Relaxed surfaces of Ta3B2 (P4/mbm)

Miller indices refer to the conventional cell with roughly a = 6.2 Å, c = 3.3 Å. A slab's termination, or an adsorbate's site, needn't be the most stable one. Unless it was free, the lattice is the bulk crystal's, which may come from another functional.

A (201) slab with Ta5 beyond the crystal's formula (38 B and 62 Ta atoms), relaxed in r2SCAN:
100
Lattice="6.1831 0 0 0 18.0479 0 0 0 27.7536" pbc="T T F"
Ta 3.541 16.623 8.171
B 5.489 3.154 9.04
B 3.794 7.635 9.031
B 5.494 12.11 9.026
Ta 5.058 0.75 9.157
Ta 4.308 5.216 9.165
Ta 4.975 9.71 9.168
Ta 4.291 14.175 9.168
Ta 3.124 2.682 9.312
Ta 6.161 7.195 9.312
Ta 3.112 11.672 9.302
Ta 0.005 16.242 9.267
Ta 2.03 0.103 9.785
B 0.654 2.235 9.777
Ta 1.033 4.605 9.766
B 2.446 6.711 9.752
Ta 2.065 9.102 9.764
B 0.645 11.203 9.773
Ta 1.042 13.586 9.76
B 2.414 15.671 9.873
B 3.763 1.037 11.139
B 5.521 5.543 11.15
B 5.516 14.552 11.138
B 3.758 10.039 11.153
Ta 4.181 16.644 11.267
Ta 5.081 3.11 11.368
Ta 4.198 7.61 11.367
Ta 5.073 12.108 11.368
Ta 6.181 0.548 11.613
Ta 3.098 5.054 11.604
Ta 6.18 9.558 11.607
Ta 3.093 14.069 11.626
Ta 1.989 2.51 11.936
Ta 1.114 7.015 11.926
Ta 1.98 11.52 11.924
Ta 1.097 16.035 11.933
B 2.426 0.085 12.117
B 0.678 4.607 12.11
B 2.419 9.11 12.109
B 0.669 13.619 12.102
B 3.758 3.408 13.397
B 5.522 7.916 13.396
B 3.749 12.423 13.4
B 5.507 16.938 13.389
Ta 4.178 0.993 13.55
Ta 5.102 5.508 13.553
Ta 4.173 10.015 13.553
Ta 5.098 14.536 13.551
Ta 0.003 2.945 13.88
Ta 3.092 7.456 13.877
Ta 6.181 11.967 13.874
Ta 3.092 16.48 13.877
Ta 1.085 0.377 14.203
Ta 2.011 4.898 14.201
Ta 1.081 9.405 14.201
Ta 2.005 13.919 14.204
B 2.434 2.49 14.354
B 0.661 6.997 14.357
B 2.426 11.505 14.356
B 0.676 16.023 14.364
B 3.764 5.802 15.645
B 5.505 10.306 15.643
B 3.757 14.828 15.637
B 5.514 1.294 15.651
Ta 4.203 3.393 15.829
Ta 5.07 7.897 15.827
Ta 4.194 12.403 15.818
Ta 5.086 16.926 15.821
Ta 3.09 0.844 16.127
Ta 0.003 5.355 16.147
Ta 3.085 9.858 16.149
Ta 0.002 14.364 16.14
Ta 1.11 2.804 16.385
Ta 1.985 7.302 16.387
Ta 1.102 11.803 16.385
Ta 2.002 16.317 16.487
B 0.667 0.361 16.616
B 2.425 4.874 16.601
B 0.662 9.37 16.604
B 2.42 13.876 16.614
B 3.769 17.29 17.88
Ta 5.141 1.326 17.993
B 5.538 3.71 17.981
Ta 4.118 5.81 17.989
B 3.737 8.202 18.002
Ta 5.15 10.308 17.987
B 5.529 12.678 17.976
Ta 4.154 14.809 17.969
Ta 0.022 7.718 18.442
Ta 3.059 12.231 18.442
Ta 3.071 3.241 18.451
Ta 6.178 16.718 18.486
Ta 1.892 0.738 18.585
Ta 1.208 5.203 18.586
Ta 1.876 9.697 18.589
Ta 1.125 14.163 18.596
B 0.689 2.803 18.728
B 2.389 7.277 18.722
B 0.694 11.759 18.714
Ta 2.642 16.338 19.583

A (201) slab with Ta8 beyond the crystal's formula (36 B and 62 Ta atoms), relaxed in r2SCAN:
98
Lattice="10.9391 0 0 3.9492 10.2013 0 0 0 27.7536" pbc="T T F"
Ta 4.794 6.481 8.183
B 8.449 1.191 9.042
B 2.165 2.328 9.041
Ta 10.837 1.394 9.176
Ta 3.178 4.49 9.177
Ta 7.427 6.455 9.159
Ta 10.717 9.714 9.152
Ta 11.394 4.05 9.322
Ta 5.958 4.105 9.293
Ta 7.878 9.203 9.336
Ta 13.364 9.178 9.296
B 2.158 0.728 9.794
Ta 4.35 1.742 9.755
B 6.937 1.794 9.758
Ta 8.715 3.44 9.778
Ta 11.829 6.832 9.773
Ta 5.152 8.602 9.786
B 9.682 5.68 9.915
B 3.344 6.865 9.889
B 4.186 3.684 11.147
B 6.922 7.687 11.125
B 11.626 8.782 11.122
B 10.418 2.569 11.173
Ta 5.146 5.967 11.277
Ta 9.396 7.762 11.284
Ta 8.658 0.84 11.375
Ta 1.926 2.667 11.379
Ta 0.44 0.316 11.624
Ta 5.922 0.318 11.588
Ta 2.41 5.405 11.641
Ta 7.893 5.417 11.609
Ta 6.42 3.064 11.921
Ta 13.843 8.157 11.946
Ta 7.144 9.987 11.912
Ta 10.636 4.846 11.978
B 4.181 2.052 12.095
B 8.884 3.156 12.126
B 11.616 7.144 12.116
B 5.386 8.253 12.112
B 12.369 3.924 13.423
B 6.15 5.035 13.377
B 8.889 9.023 13.362
B 13.597 10.118 13.412
Ta 3.935 4.011 13.546
Ta 7.136 7.322 13.531
Ta 11.373 9.106 13.544
Ta 10.62 2.212 13.577
Ta 2.429 1.664 13.877
Ta 7.898 1.664 13.877
Ta 4.403 6.765 13.877
Ta 9.873 6.765 13.877
Ta 5.177 1.117 14.177
Ta 8.373 4.424 14.21
Ta 12.61 6.208 14.223
Ta 4.872 9.519 14.208
B 6.149 3.411 14.342
B 7.377 9.606 14.331
B 10.857 4.507 14.392
B 13.597 8.495 14.377
B 6.913 0.172 15.628
B 3.421 5.277 15.642
B 8.13 6.386 15.637
B 0.677 1.276 15.658
Ta 9.377 0.265 15.832
Ta 1.663 3.543 15.841
Ta 5.903 5.373 15.808
Ta 9.11 8.684 15.776
Ta 4.417 3.013 16.13
Ta 6.396 8.125 16.113
Ta 11.853 8.113 16.145
Ta 9.875 3.011 16.166
Ta 2.932 0.662 16.374
Ta 7.139 2.489 16.379
Ta 10.35 5.768 16.469
Ta 3.661 7.563 16.477
B 5.379 0.76 16.581
B 8.121 4.748 16.632
B 12.824 5.843 16.629
B 4.621 9.846 16.607
B 10.064 7.85 17.839
B 5.463 6.665 17.865
B 8.86 1.535 17.995
Ta 11.447 1.587 17.999
B 2.7 2.6 17.96
Ta 3.655 4.928 17.967
Ta 7.917 6.698 17.98
Ta 11.031 10.089 17.975
Ta 11.868 4.327 18.417
Ta 8.352 9.48 18.432
Ta 6.382 4.351 18.457
Ta 13.788 9.425 18.46
Ta 4.96 1.935 18.577
Ta 9.029 3.815 18.601
Ta 12.319 7.075 18.594
Ta 5.629 9.04 18.576
B 2.693 1.001 18.713
B 7.348 2.138 18.712
Ta 4.013 7.049 19.571

A (201) slab with Ta3 beyond the crystal's formula (38 B and 60 Ta atoms), relaxed in r2SCAN:
98
Lattice="6.1831 0 0 0 18.0479 0 0 0 24.8842" pbc="T T F"
B 3.767 5.244 7.61
B 5.477 9.752 7.602
B 3.81 14.265 7.601
Ta 4.201 2.915 7.729
Ta 4.96 7.333 7.74
Ta 4.304 11.832 7.734
Ta 4.96 16.315 7.722
Ta 3.042 0.285 7.909
Ta 6.132 4.779 7.867
Ta 3.111 9.311 7.883
Ta 6.159 13.835 7.882
Ta 1.036 2.196 8.318
Ta 2.046 6.717 8.339
B 0.635 8.827 8.326
Ta 1.024 11.219 8.33
B 2.45 13.334 8.315
Ta 2.077 15.738 8.335
B 2.427 4.336 8.356
B 0.766 17.802 8.457
B 5.506 3.142 9.69
B 3.746 7.659 9.722
B 5.513 12.158 9.72
B 3.775 16.669 9.707
Ta 5.098 0.711 9.85
Ta 4.186 5.225 9.94
Ta 5.07 9.728 9.937
Ta 4.202 14.23 9.936
Ta 3.086 2.662 10.167
Ta 6.169 7.173 10.177
Ta 3.089 11.68 10.176
Ta 6.177 16.194 10.166
Ta 2.023 0.096 10.514
Ta 1.096 4.622 10.495
Ta 1.97 9.133 10.501
Ta 1.112 13.643 10.493
B 0.68 2.208 10.664
B 2.405 6.724 10.681
B 0.666 11.23 10.676
B 2.423 15.736 10.675
B 3.773 1.01 11.946
B 5.519 5.525 11.966
B 3.745 10.034 11.962
B 5.525 14.544 11.96
Ta 5.103 3.112 12.105
Ta 4.169 7.627 12.125
Ta 5.097 12.131 12.119
Ta 4.186 16.646 12.116
Ta 6.182 0.549 12.414
Ta 3.092 5.063 12.442
Ta 3.092 14.087 12.442
Ta 0.001 9.576 12.47
Ta 2.014 2.498 12.759
Ta 1.08 7.013 12.779
Ta 1.997 11.527 12.768
Ta 1.086 16.042 12.765
B 2.438 0.092 12.923
B 0.664 4.601 12.919
B 2.411 9.116 12.938
B 0.658 13.629 12.925
B 3.778 3.402 14.203
B 5.503 7.918 14.22
B 3.76 12.437 14.209
B 5.517 16.944 14.208
Ta 4.213 0.992 14.383
Ta 5.087 5.504 14.39
Ta 4.16 10.029 14.37
Ta 5.071 14.53 14.392
Ta 0.015 2.952 14.707
Ta 3.097 7.463 14.717
Ta 0.006 11.979 14.718
Ta 3.094 16.493 14.708
Ta 1.113 0.398 14.947
Ta 1.997 4.901 14.944
Ta 1.982 13.943 14.948
Ta 1.085 9.414 15.035
B 2.437 2.466 15.162
B 0.677 6.983 15.195
B 2.408 11.504 15.177
B 0.67 16.015 15.165
B 5.417 10.372 16.427
Ta 4.137 3.408 16.545
B 3.756 5.79 16.529
Ta 4.106 12.436 16.549
B 5.548 1.299 16.558
Ta 5.147 7.929 16.567
B 3.734 14.839 16.569
Ta 5.159 16.954 16.554
Ta 3.072 0.815 17.001
Ta 0.051 5.347 17.017
Ta 3.142 9.84 16.975
Ta 0.024 14.339 17.002
Ta 1.223 2.793 17.144
Ta 1.879 16.341 17.15
Ta 1.983 7.21 17.155
Ta 1.223 11.858 17.162
B 0.706 0.373 17.282
B 2.416 4.881 17.274
B 2.373 13.909 17.283

A (201) slab with Ta11 beyond the crystal's formula (34 B and 62 Ta atoms), relaxed in r2SCAN:
96
Lattice="10.9391 0 0 3.9492 10.2013 0 0 0 27.7536" pbc="T T F"
Ta 4.779 6.488 8.174
B 9.616 7.466 9.049
Ta 11.036 1.351 9.2
Ta 3.192 4.611 9.169
Ta 7.403 6.463 9.166
Ta 10.655 9.568 9.16
Ta 5.896 4.064 9.284
Ta 11.349 4.065 9.341
Ta 7.927 9.155 9.315
Ta 13.435 9.177 9.332
Ta 8.694 3.416 9.747
Ta 4.387 1.725 9.782
B 9.631 5.826 9.802
Ta 11.819 6.864 9.759
Ta 5.182 8.6 9.81
B 2.261 0.597 9.936
B 6.783 1.851 9.907
B 3.367 6.895 9.895
B 10.413 2.566 11.126
B 4.173 3.683 11.124
B 11.628 8.792 11.141
B 6.931 7.663 11.162
Ta 8.653 0.864 11.286
Ta 1.946 2.658 11.291
Ta 5.151 5.966 11.29
Ta 9.381 7.759 11.382
Ta 0.467 0.319 11.639
Ta 5.92 0.301 11.61
Ta 2.418 5.418 11.629
Ta 7.888 5.395 11.601
Ta 10.634 4.876 11.919
Ta 13.854 8.173 11.934
Ta 6.385 3.069 11.958
Ta 7.162 9.949 11.982
B 4.178 2.04 12.118
B 8.882 3.16 12.101
B 11.619 7.154 12.104
B 5.399 8.248 12.136
B 12.373 3.921 13.375
B 6.144 5.027 13.382
B 8.884 9.024 13.414
B 13.598 10.133 13.389
Ta 10.625 2.222 13.535
Ta 3.922 4.011 13.538
Ta 7.129 7.303 13.56
Ta 11.384 9.114 13.555
Ta 2.429 1.664 13.877
Ta 7.898 1.664 13.877
Ta 4.403 6.765 13.877
Ta 9.873 6.765 13.877
Ta 5.172 1.107 14.219
Ta 8.362 4.416 14.198
Ta 12.617 6.227 14.194
Ta 4.885 9.518 14.215
B 10.862 4.506 14.34
B 6.148 3.397 14.364
B 13.602 8.503 14.372
B 7.373 9.609 14.379
B 0.68 1.289 15.636
B 3.408 5.281 15.618
B 8.127 6.375 15.649
B 6.915 0.169 15.652
Ta 9.412 0.26 15.796
Ta 1.645 3.581 15.771
Ta 5.892 5.356 15.819
Ta 9.112 8.654 15.835
Ta 4.391 3.01 16.114
Ta 9.876 3.027 16.144
Ta 6.389 8.112 16.125
Ta 11.858 8.135 16.153
Ta 10.365 5.77 16.371
Ta 2.912 0.67 16.462
Ta 7.143 2.465 16.467
Ta 3.656 7.564 16.464
B 5.384 0.763 16.628
B 8.118 4.738 16.613
B 12.815 5.867 16.591
B 4.634 9.846 16.629
B 9.013 1.477 17.847
B 2.597 2.731 17.818
Ta 3.625 4.93 17.943
B 5.44 6.635 17.859
Ta 11.41 1.604 17.972
Ta 7.927 6.666 17.995
B 10.115 7.704 17.952
Ta 11.052 10.113 18.006
Ta 6.311 4.353 18.421
Ta 11.819 4.375 18.438
Ta 8.398 9.465 18.413
Ta 13.85 9.466 18.469
Ta 4.761 1.977 18.553
Ta 9.091 3.961 18.593
Ta 12.343 7.067 18.588
Ta 5.615 8.918 18.585
B 10.13 6.064 18.705
Ta 4.028 7.042 19.58

A (201) slab with Ta6 beyond the crystal's formula (36 B and 60 Ta atoms), relaxed in r2SCAN:
96
Lattice="10.9391 0 0 3.9492 10.2013 0 0 0 24.8842" pbc="T T F"
B 5.684 4.724 7.613
B 8.438 8.657 7.612
Ta 3.523 3.765 7.73
Ta 6.738 6.871 7.742
Ta 10.782 8.87 7.729
Ta 10.257 2.003 7.753
Ta 1.972 1.33 7.91
Ta 7.486 1.38 7.905
Ta 3.956 6.416 7.868
Ta 9.436 6.483 7.888
Ta 4.737 0.724 8.323
B 5.697 3.106 8.34
Ta 7.875 4.155 8.348
Ta 12.184 5.859 8.346
Ta 4.35 9.244 8.317
B 6.917 9.244 8.351
B 10.322 4.284 8.486
B 13.143 8.05 8.486
B 11.167 0.978 9.682
B 2.971 4.953 9.699
B 7.669 6.085 9.74
B 10.414 10.064 9.706
Ta 12.146 3.252 9.858
Ta 5.43 5.057 9.947
Ta 8.643 8.336 9.946
Ta 12.889 10.146 9.85
Ta 3.953 2.699 10.164
Ta 9.424 2.714 10.19
Ta 5.904 7.798 10.17
Ta 11.384 7.804 10.181
Ta 2.463 0.346 10.474
Ta 6.696 2.169 10.479
Ta 9.888 5.475 10.54
Ta 3.191 7.238 10.533
B 4.941 0.449 10.664
B 7.672 4.446 10.689
B 12.377 5.554 10.689
B 4.179 9.537 10.666
B 8.433 1.214 11.94
B 2.202 2.319 11.931
B 4.925 6.32 11.972
B 9.65 7.417 11.981
Ta 10.923 1.301 12.094
Ta 3.177 4.599 12.114
Ta 7.416 6.403 12.135
Ta 10.63 9.719 12.112
Ta 5.924 4.059 12.442
Ta 11.393 4.059 12.442
Ta 7.898 9.16 12.442
Ta 13.368 9.16 12.442
Ta 4.432 1.715 12.749
Ta 8.671 3.518 12.77
Ta 11.864 6.817 12.79
Ta 5.166 8.601 12.772
B 2.198 0.7 12.903
B 6.923 1.798 12.912
B 3.414 6.904 12.944
B 9.645 5.799 12.953
B 10.41 2.564 14.195
B 4.176 3.672 14.195
B 6.906 7.669 14.221
B 11.617 8.782 14.219
Ta 1.959 2.643 14.344
Ta 8.656 0.88 14.351
Ta 5.152 5.949 14.405
Ta 9.385 7.772 14.41
Ta 0.463 0.313 14.704
Ta 5.943 0.32 14.714
Ta 2.424 5.404 14.695
Ta 7.895 5.419 14.72
Ta 6.418 3.061 14.938
Ta 7.154 9.983 14.938
Ta 10.641 4.866 15.027
Ta 13.847 8.173 15.034
B 4.178 2.033 15.145
B 8.877 3.165 15.185
B 11.62 7.14 15.203
B 5.383 8.255 15.178
B 9.644 0.068 16.398
B 1.526 3.834 16.398
Ta 10.602 2.259 16.538
Ta 3.973 3.962 16.536
B 6.151 5.012 16.544
B 8.88 9.075 16.533
Ta 7.11 7.394 16.561
Ta 11.447 9.075 16.567
Ta 2.412 1.635 16.996
Ta 7.891 1.702 17.016
Ta 4.361 6.738 16.979
Ta 9.876 6.787 16.975
Ta 5.11 1.247 17.142
Ta 12.53 6.115 17.131
Ta 8.325 4.353 17.154
Ta 5.015 9.449 17.155
B 6.163 3.394 17.272
B 7.358 9.662 17.272

A (201) slab with Ta3 beyond the crystal's formula (18 B and 30 Ta atoms), relaxed in r2SCAN:
48
Lattice="6.1831 0 0 0 9.024 0 0 0 24.8842" pbc="T T F"
B 3.781 5.247 7.615
Ta 4.2 2.91 7.733
Ta 4.95 7.304 7.733
Ta 3.037 0.279 7.917
Ta 6.125 4.787 7.878
Ta 1.024 2.184 8.32
Ta 2.055 6.717 8.345
B 2.429 4.333 8.357
B 0.755 8.783 8.469
B 5.502 3.134 9.696
B 3.761 7.649 9.715
Ta 5.092 0.711 9.856
Ta 4.188 5.213 9.948
Ta 3.079 2.66 10.172
Ta 6.166 7.174 10.175
Ta 2.012 0.098 10.527
Ta 1.094 4.621 10.497
B 0.673 2.206 10.668
B 2.409 6.717 10.685
B 3.764 1.008 11.947
B 5.522 5.523 11.965
Ta 5.099 3.107 12.105
Ta 4.179 7.625 12.123
Ta 0 0.551 12.442
Ta 3.092 5.063 12.442
Ta 2.004 2.5 12.761
Ta 1.084 7.019 12.779
B 2.42 0.093 12.937
B 0.661 4.603 12.919
B 3.774 3.408 14.199
B 5.51 7.919 14.216
Ta 4.172 1.003 14.357
Ta 5.089 5.504 14.388
Ta 0.017 2.952 14.709
Ta 3.104 7.465 14.712
Ta 1.995 4.912 14.936
Ta 1.091 0.39 15.028
B 2.422 2.476 15.169
B 0.681 6.992 15.188
B 5.428 1.342 16.415
Ta 4.128 3.408 16.539
B 3.754 5.792 16.528
Ta 5.159 7.941 16.564
Ta 3.146 0.823 16.967
Ta 0.058 5.339 17.006
Ta 1.233 2.821 17.151
Ta 1.983 7.216 17.151
B 2.402 4.879 17.269

A (201) slab with Ta9 beyond the crystal's formula (34 B and 60 Ta atoms), relaxed in r2SCAN:
94
Lattice="6.1831 0 0 0 18.0479 0 0 0 24.8842" pbc="T T F"
B 5.486 16.389 7.611
Ta 4.318 0.396 7.729
Ta 5.063 14.055 7.733
Ta 5.13 5.074 7.761
Ta 4.147 9.602 7.761
Ta 0.031 2.435 7.917
Ta 3.108 6.926 7.916
Ta 0.021 11.398 7.91
Ta 3.141 15.933 7.877
Ta 2.108 4.318 8.324
Ta 1.019 8.833 8.335
Ta 2.047 13.344 8.323
Ta 1.026 17.869 8.343
B 0.655 15.479 8.353
B 2.327 1.876 8.474
B 0.805 6.383 8.496
B 2.299 10.907 8.497
B 5.507 0.742 9.713
B 3.803 5.25 9.703
B 5.487 9.764 9.699
B 3.761 14.279 9.693
Ta 4.192 2.828 9.863
Ta 5.109 7.342 9.88
Ta 4.164 11.861 9.861
Ta 5.077 16.356 9.945
Ta 3.101 0.27 10.173
Ta 0.023 4.783 10.185
Ta 3.085 9.296 10.191
Ta 0.004 13.805 10.172
Ta 1.083 2.223 10.52
Ta 2.036 6.732 10.52
Ta 1.063 11.244 10.53
Ta 1.986 15.769 10.5
B 2.433 4.323 10.674
B 0.679 8.839 10.683
B 2.408 13.354 10.672
B 0.671 17.86 10.683
B 5.515 3.126 11.947
B 5.505 12.154 11.946
B 3.774 7.641 11.96
B 3.742 16.665 11.954
Ta 5.089 0.717 12.116
Ta 4.19 5.224 12.113
Ta 5.097 9.744 12.12
Ta 4.17 14.253 12.101
Ta 3.092 2.669 12.442
Ta 0.002 7.178 12.426
Ta 3.092 11.693 12.442
Ta 6.181 16.208 12.458
Ta 1.993 0.114 12.771
Ta 1.094 4.621 12.768
Ta 2.013 9.133 12.783
Ta 1.086 13.642 12.765
B 0.669 2.212 12.937
B 2.441 6.721 12.931
B 0.678 11.232 12.938
B 2.409 15.745 12.924
B 3.751 1.015 14.21
B 5.512 5.526 14.201
B 3.776 10.032 14.212
B 5.504 14.546 14.201
Ta 5.1 3.115 14.364
Ta 4.197 7.617 14.384
Ta 5.12 12.142 14.354
Ta 4.147 16.654 14.365
Ta 6.16 0.555 14.699
Ta 3.082 5.068 14.711
Ta 6.179 9.581 14.712
Ta 3.098 14.09 14.693
Ta 1.106 7.03 14.939
Ta 1.991 2.51 15.021
Ta 2.019 11.525 15.024
Ta 1.075 16.044 15.005
B 2.381 0.088 15.181
B 0.676 4.597 15.172
B 2.422 9.107 15.191
B 0.697 13.622 15.186
B 3.856 3.462 16.41
B 3.884 12.479 16.387
B 5.378 17.003 16.388
Ta 5.157 5.517 16.541
B 5.529 7.907 16.532
Ta 5.164 14.553 16.549
Ta 4.075 1.02 16.56
Ta 4.136 10.042 16.561
Ta 6.152 2.903 16.968
Ta 3.042 7.453 17.007
Ta 6.163 11.988 16.975
Ta 3.076 16.46 16.968
Ta 1.053 0.264 17.123
Ta 2.036 13.784 17.123
Ta 1.865 4.942 17.155
Ta 1.12 9.33 17.151
B 0.697 6.997 17.273

A (201) slab with Ta9 beyond the crystal's formula (34 B and 60 Ta atoms), relaxed in r2SCAN:
94
Lattice="9.024 0 0 0 12.3663 0 0 0 24.8842" pbc="T T F"
B 7.36 6.883 7.622
Ta 5.035 7.308 7.732
Ta 0.395 8.043 7.733
Ta 5.071 1.041 7.758
Ta 0.561 2.032 7.758
Ta 6.935 3.065 7.913
Ta 2.41 6.152 7.926
Ta 6.906 9.235 7.878
Ta 2.406 12.352 7.912
Ta 4.334 4.093 8.308
Ta 8.838 5.162 8.346
Ta 4.307 10.298 8.34
Ta 8.843 11.353 8.335
B 6.45 5.532 8.368
B 1.903 3.871 8.474
B 1.853 10.051 8.488
B 6.388 11.557 8.497
B 0.744 0.691 9.692
B 5.261 2.4 9.686
B 0.738 6.864 9.723
B 5.238 8.584 9.708
Ta 7.347 1.082 9.866
Ta 2.847 2.002 9.869
Ta 2.815 8.189 9.863
Ta 7.33 7.279 9.954
Ta 0.287 3.094 10.19
Ta 4.779 6.171 10.167
Ta 0.258 9.273 10.172
Ta 4.785 12.35 10.191
Ta 6.751 4.183 10.482
Ta 2.227 5.106 10.525
Ta 6.728 10.344 10.532
Ta 2.218 11.297 10.525
B 4.339 3.762 10.663
B 8.839 5.512 10.687
B 4.318 9.943 10.683
B 8.839 11.688 10.68
B 7.645 2.421 11.938
B 3.128 6.855 11.945
B 3.129 0.673 11.951
B 7.636 8.613 11.975
Ta 0.72 1.091 12.109
Ta 5.238 2.007 12.099
Ta 0.716 7.273 12.126
Ta 5.218 8.181 12.115
Ta 7.181 0 12.442
Ta 2.677 3.092 12.445
Ta 7.181 6.183 12.442
Ta 2.661 9.275 12.44
Ta 0.12 4.185 12.769
Ta 4.622 5.094 12.758
Ta 0.1 10.359 12.785
Ta 4.618 11.275 12.775
B 6.726 3.753 12.909
B 2.21 5.512 12.94
B 6.717 9.945 12.946
B 2.21 11.694 12.933
B 5.523 0.679 14.204
B 1.02 2.423 14.201
B 5.523 6.854 14.198
B 0.999 8.604 14.221
Ta 3.12 1.069 14.359
Ta 7.634 2.023 14.352
Ta 3.111 7.26 14.359
Ta 7.611 8.183 14.402
Ta 0.553 0.017 14.693
Ta 5.08 3.093 14.712
Ta 0.559 6.195 14.717
Ta 5.051 9.272 14.694
Ta 7.032 5.087 14.93
Ta 2.523 4.177 15.022
Ta 2.491 10.364 15.016
Ta 7.015 11.284 15.018
B 0.1 3.782 15.176
B 4.6 5.502 15.162
B 0.077 9.966 15.198
B 4.594 11.676 15.192
B 7.974 0.81 16.387
B 3.486 2.315 16.396
B 3.435 8.495 16.41
Ta 5.519 1.014 16.549
Ta 1.031 2.068 16.545
B 7.912 6.834 16.516
Ta 5.524 7.205 16.538
Ta 1.004 8.273 16.576
Ta 2.932 0.014 16.972
Ta 7.456 3.131 17.006
Ta 2.928 6.215 16.958
Ta 7.427 9.301 16.971
Ta 4.777 10.334 17.127
Ta 0.267 11.326 17.127
Ta 4.943 4.323 17.151
Ta 0.304 5.058 17.152
B 7.002 5.484 17.262

A (201) slab with Ta6 beyond the crystal's formula (16 B and 30 Ta atoms), relaxed in r2SCAN:
46
Lattice="6.1831 0 0 0 9.024 0 0 0 24.5642" pbc="T T F"
Ta 4.147 2.964 7.598
Ta 5.127 7.476 7.598
Ta 3.1 0.295 7.755
Ta 6.175 4.807 7.755
Ta 1.003 2.213 8.17
Ta 2.088 6.725 8.17
B 2.294 4.271 8.337
B 0.797 8.783 8.337
B 5.483 3.131 9.538
B 3.792 7.643 9.538
Ta 5.1 0.713 9.714
Ta 4.175 5.225 9.714
Ta 3.077 2.667 10.027
Ta 0.014 7.179 10.027
Ta 2.025 0.108 10.363
Ta 1.067 4.62 10.363
B 0.67 2.21 10.519
B 2.422 6.722 10.519
B 3.764 1.011 11.788
B 5.51 5.523 11.788
Ta 5.09 3.111 11.951
Ta 4.185 7.623 11.951
Ta 0 0.551 12.282
Ta 3.092 5.063 12.282
Ta 1.999 2.503 12.613
Ta 1.093 7.015 12.613
B 2.419 0.09 12.777
B 0.673 4.602 12.777
B 3.761 3.403 14.045
B 5.514 7.915 14.045
Ta 4.158 0.994 14.201
Ta 5.116 5.506 14.201
Ta 6.169 2.946 14.537
Ta 3.106 7.458 14.537
Ta 1.083 0.389 14.85
Ta 2.008 4.901 14.85
B 2.391 2.482 15.026
B 0.7 6.994 15.026
B 5.386 1.342 16.227
B 3.889 5.854 16.227
Ta 4.095 3.401 16.394
Ta 5.18 7.913 16.394
Ta 3.084 0.806 16.81
Ta 0.008 5.318 16.81
Ta 1.056 2.649 16.967
Ta 2.036 7.161 16.967

A (201) slab with Ta12 beyond the crystal's formula (32 B and 60 Ta atoms), relaxed in r2SCAN:
92
Lattice="6.1831 0 0 0 18.0479 0 0 0 24.8842" pbc="T T F"
B 5.486 16.327 7.613
Ta 4.432 0.331 7.701
Ta 5.052 14.026 7.734
Ta 5.107 5.005 7.781
Ta 4.141 9.586 7.776
Ta 3.085 6.899 7.919
Ta 0.02 11.388 7.911
Ta 3.14 15.939 7.871
Ta 0.007 2.45 7.955
Ta 2.036 4.428 8.343
Ta 1.009 8.831 8.346
Ta 2.059 13.33 8.321
Ta 0.981 17.796 8.308
B 0.652 15.45 8.365
B 0.787 6.4 8.528
B 2.296 10.899 8.499
B 5.512 0.735 9.713
B 3.79 5.263 9.72
B 5.482 9.76 9.707
B 3.761 14.27 9.689
Ta 4.244 2.845 9.892
Ta 5.099 7.342 9.888
Ta 4.164 11.852 9.86
Ta 5.071 16.354 9.939
Ta 3.094 0.284 10.12
Ta 0.011 4.794 10.218
Ta 3.08 9.291 10.2
Ta 0.008 13.796 10.167
Ta 1.08 2.232 10.514
Ta 2.027 6.736 10.546
Ta 1.062 11.237 10.533
Ta 1.989 15.768 10.49
B 2.433 4.308 10.667
B 0.674 8.838 10.694
B 2.41 13.349 10.669
B 0.674 17.86 10.665
B 5.506 12.153 11.944
B 3.744 16.669 11.933
B 5.518 3.126 11.967
B 3.769 7.641 11.975
Ta 5.087 0.716 12.094
Ta 4.182 5.229 12.141
Ta 5.094 9.746 12.126
Ta 4.173 14.252 12.094
Ta 3.092 2.669 12.442
Ta 6.178 7.181 12.439
Ta 3.092 11.693 12.442
Ta 0.006 16.205 12.445
Ta 2.001 0.109 12.743
Ta 1.096 4.622 12.79
Ta 2.01 9.134 12.79
Ta 1.089 13.64 12.758
B 0.666 2.213 12.917
B 0.677 11.233 12.94
B 2.414 15.745 12.909
B 2.439 6.717 12.951
B 3.751 1.03 14.218
B 5.509 5.526 14.219
B 3.774 10.037 14.215
B 5.509 14.548 14.191
Ta 4.156 16.65 14.338
Ta 5.103 3.106 14.37
Ta 4.194 7.618 14.395
Ta 5.121 12.149 14.351
Ta 6.173 0.544 14.666
Ta 6.175 9.59 14.717
Ta 3.103 14.095 14.684
Ta 3.09 5.054 14.764
Ta 1.112 7.032 14.946
Ta 1.939 2.493 14.992
Ta 2.019 11.534 15.024
Ta 1.084 16.044 14.997
B 2.393 0.075 15.164
B 0.672 4.603 15.171
B 2.422 9.116 15.196
B 0.701 13.626 15.177
B 3.887 12.487 16.385
B 5.396 16.986 16.357
Ta 4.147 0.91 16.541
B 5.531 7.935 16.519
Ta 5.174 14.555 16.538
Ta 5.202 5.59 16.576
Ta 4.124 10.056 16.563
Ta 6.176 2.888 16.929
Ta 3.043 7.447 17.014
Ta 6.163 11.998 16.973
Ta 3.099 16.487 16.965
Ta 1.076 0.333 17.103
Ta 2.042 13.8 17.108
Ta 1.751 5.007 17.183
Ta 1.131 9.36 17.15
B 0.697 7.059 17.271
